Relaxed point defects in Ba2SiO4 (Pnma)

Each is one defect in a periodic cell, named by the atoms that it adds and removes. Nearby atoms may have rearranged, and its site needn't be the most stable one. Unless it was free, the lattice is the bulk crystal's, which may come from another functional.

One interstitial H atom (Ba16HO32Si8, charge +1), loosely relaxed in r2SCAN:
57
Lattice="7.5212 -5.8024 0 7.5212 5.8024 0 0 0 10.2575" pbc="T T T"
O 8.983 -1.364 0.71
O 8.981 4.409 0.667
O 3.852 1.488 0.847
Si 5.478 1.467 0.788
Ba 8.738 1.481 0.817
Si 13.018 1.467 0.839
Ba 8.74 -4.309 0.861
O 11.39 1.51 0.88
O 6.085 2.822 1.469
O 6.125 -3.004 1.559
O 13.576 0.128 1.589
O 6.05 0.151 1.567
Ba 3.834 -1.448 1.945
Ba 11.338 -1.462 1.982
Ba 7.612 4.279 2.998
Ba 7.584 -1.346 3.114
O 9.589 -3.095 3.456
O 9.857 2.796 3.535
O 9.855 0.117 3.628
O 2.409 0.06 3.676
Ba 4.982 1.442 4.208
O 7.628 1.501 4.249
Ba 12.46 1.495 4.193
Si 9.253 -4.416 4.339
Si 9.259 1.486 4.3
O 5.236 -1.491 4.385
O 12.701 -1.539 4.393
O 7.63 -4.717 4.467
H 7.535 5.659 5.238
O 9.837 1.535 5.841
O 2.369 1.589 5.839
O 7.43 4.738 5.785
Si 5.81 -1.426 5.926
Si 13.286 -1.352 5.901
Ba 2.664 -1.458 6.014
O 7.437 -1.438 5.994
Ba 10.056 -1.403 6
O 5.205 -0.054 6.58
O 12.665 -0.017 6.569
O 5.204 -2.728 6.699
O 5.483 3.137 6.785
Ba 7.486 1.392 7.116
Ba 7.464 -4.197 7.21
Ba 3.721 1.493 8.248
Ba 11.226 1.5 8.277
O 1.46 -0.071 8.639
O 8.995 -2.76 8.747
O 9.008 -0.091 8.67
O 8.95 3.062 8.658
O 3.672 -1.42 9.329
Si 2.043 -1.404 9.38
Ba 6.32 -1.42 9.415
Si 9.591 -1.407 9.438
O 11.217 -1.415 9.388
Ba 6.335 4.366 9.375
O 6.078 1.403 9.514
O 6.085 -4.352 9.557

One interstitial H atom (Ba16HO32Si8, charge -1), loosely relaxed in r2SCAN:
57
Lattice="7.5212 -5.8024 0 7.5212 5.8024 0 0 0 10.2575" pbc="T T T"
O 9.02 -1.431 0.748
O 8.983 4.389 0.718
Si 5.507 1.476 0.79
Si 13.024 1.461 0.797
Ba 8.734 1.44 0.878
O 3.883 1.523 0.851
O 11.394 1.464 0.869
Ba 8.754 -4.309 1.053
O 6.088 -2.96 1.445
O 6.078 0.121 1.498
O 6.141 2.806 1.499
O 13.621 0.153 1.578
Ba 11.394 -1.464 1.992
Ba 3.854 -1.441 1.978
Ba 7.614 -1.41 3.148
Ba 7.636 4.332 3.158
O 2.354 0.246 3.379
O 9.904 -2.997 3.617
O 9.911 0.133 3.581
O 9.854 2.799 3.59
O 7.588 -3.973 4.007
O 7.642 1.414 4.21
Si 9.164 -4.39 4.339
Ba 4.852 1.445 4.271
Si 9.267 1.45 4.308
Ba 12.522 1.446 4.251
O 5.205 -1.454 4.398
O 12.829 -1.446 4.416
H 0.835 0.072 5.114
O 2.378 1.589 5.841
Si 5.758 -1.453 5.949
Ba 10.074 -1.487 5.947
O 9.822 1.456 5.859
O 7.386 -1.405 6.049
Si 5.783 4.261 5.993
Ba 2.458 -1.445 6.075
O 7.353 3.944 6.229
O 4.968 3.005 6.644
O 5.207 -2.817 6.663
O 5.124 -0.135 6.677
O 12.839 -0.136 6.689
Ba 7.489 -4.305 7.103
Ba 7.416 1.392 7.108
Ba 3.65 1.443 8.302
Ba 11.219 1.402 8.253
O 1.445 -0.185 8.625
O 8.977 -2.775 8.74
O 8.964 -0.102 8.744
O 9.024 2.959 8.77
Si 2.059 -1.462 9.444
Ba 6.353 -1.451 9.378
O 3.687 -1.428 9.407
O 11.209 -1.414 9.389
Ba 6.37 4.366 9.351
O 6.061 -4.4 9.505
Si 9.582 -1.438 9.455
O 6.072 1.459 9.499

One interstitial H atom (Ba32HO64Si16, atomic moments summing to 0.7 μB), relaxed in r2SCAN:
113
Lattice="-7.5212 0 10.2575 -7.5212 0 -10.2575 -7.5212 -11.6047 0" pbc="T T T"
Ba -13.842 -10.148 -9.359
O -8.968 -3.006 -8.732
Ba -11.209 -7.245 -8.286
Ba -7.44 -1.481 -7.154
O -12.738 -11.458 -6.696
O -12.652 -8.79 -6.669
O -12.724 -5.679 -6.684
O -14.934 -9.976 -6.083
Si -13.311 -10.113 -5.957
Ba -10.094 -4.367 -6.02
O -7.425 -4.367 -6.039
Si -13.328 -4.347 -5.953
O -9.82 -7.242 -5.857
O -9.79 -1.423 -5.861
H -7.128 -0.275 -4.84
O -12.728 -10.108 -4.413
O -12.76 -4.366 -4.407
Si -9.241 -7.252 -4.313
Ba -12.47 -7.242 -4.27
Si -9.292 -1.508 -4.299
O -15.144 -7.237 -4.232
Ba -12.515 -1.465 -4.239
Ba -4.94 -1.459 -4.247
O -7.675 -1.752 -4.141
O -17.376 -8.584 -3.598
O -9.838 -8.593 -3.594
O -9.849 -5.919 -3.588
O -10 -2.816 -3.636
O -9.766 -0.133 -3.563
Ba -15.129 -4.357 -3.154
Ba -15.103 -10.049 -3.121
Ba -7.612 -4.372 -3.143
Ba -18.875 -10.162 -1.986
Ba -11.358 -10.154 -1.991
Ba -11.371 -4.369 -1.975
O -6.096 -0.116 -1.564
O -13.592 -8.59 -1.517
O -13.616 -5.914 -1.529
O -6.085 -5.917 -1.543
O -13.606 -2.787 -1.547
O -6.078 -2.798 -1.529
O -13.609 -0.112 -1.544
Ba -8.72 -7.253 -0.878
O -18.897 -7.249 -0.878
Ba -16.248 -7.233 -0.867
O -11.375 -7.236 -0.865
O -11.379 -1.442 -0.875
Ba -8.715 -1.436 -0.895
O -3.859 -1.435 -0.887
Si -5.483 -7.255 -0.822
Si -13.002 -7.245 -0.804
Si -13.007 -1.449 -0.822
Si -5.488 -1.445 -0.827
O -8.978 -10.159 -0.734
O -16.49 -10.137 -0.73
O -16.502 -4.348 -0.736
O -8.981 -4.342 -0.731
O -6.07 -7.254 0.719
O -13.585 -7.245 0.738
O -13.591 -1.452 0.72
O -6.068 -1.432 0.718
Si -9.559 -10.153 0.81
Si -17.077 -10.144 0.811
Si -17.085 -4.347 0.806
Si -9.561 -4.344 0.813
Ba -13.838 -10.152 0.891
O -11.188 -10.159 0.865
O -18.705 -10.148 0.857
Ba -13.844 -4.361 0.877
O -11.189 -4.342 0.876
Ba -6.326 -4.347 0.874
O -3.67 -4.346 0.865
O -16.479 -11.485 1.531
O -8.956 -11.488 1.538
O -16.481 -8.807 1.54
O -8.967 -8.805 1.52
O -16.482 -5.683 1.53
O -8.96 -5.684 1.533
O -8.961 -3.006 1.537
Ba -11.201 -7.254 1.987
Ba -11.205 -1.439 1.975
Ba -3.689 -1.443 1.976
Ba -7.438 -7.259 3.141
Ba -14.962 -7.244 3.146
Ba -7.455 -1.446 3.138
O -12.715 -11.495 3.585
O -12.71 -8.817 3.592
O -12.705 -5.685 3.584
O -12.717 -3.006 3.599
O -5.2 -3.004 3.595
Ba -10.058 -10.156 4.246
Ba -17.604 -10.138 4.237
Ba -10.083 -4.351 4.231
O -7.434 -4.343 4.237
O -14.937 -10.154 4.256
Si -13.308 -10.157 4.312
Si -13.32 -4.354 4.307
O -9.82 -7.243 4.397
O -9.838 -1.444 4.397
O -12.723 -10.166 5.854
Si -9.251 -7.242 5.943
O -12.752 -4.359 5.855
Si -9.252 -1.449 5.937
Ba -12.477 -7.251 6.01
O -15.134 -7.249 6.001
O -7.625 -1.451 5.995
O -9.858 -5.907 6.663
O -9.852 -2.787 6.66
O -9.849 -0.112 6.664
Ba -15.113 -10.148 7.106
Ba -11.364 -4.353 8.27
O -13.597 -8.595 8.712
Ba -8.726 -1.446 9.356
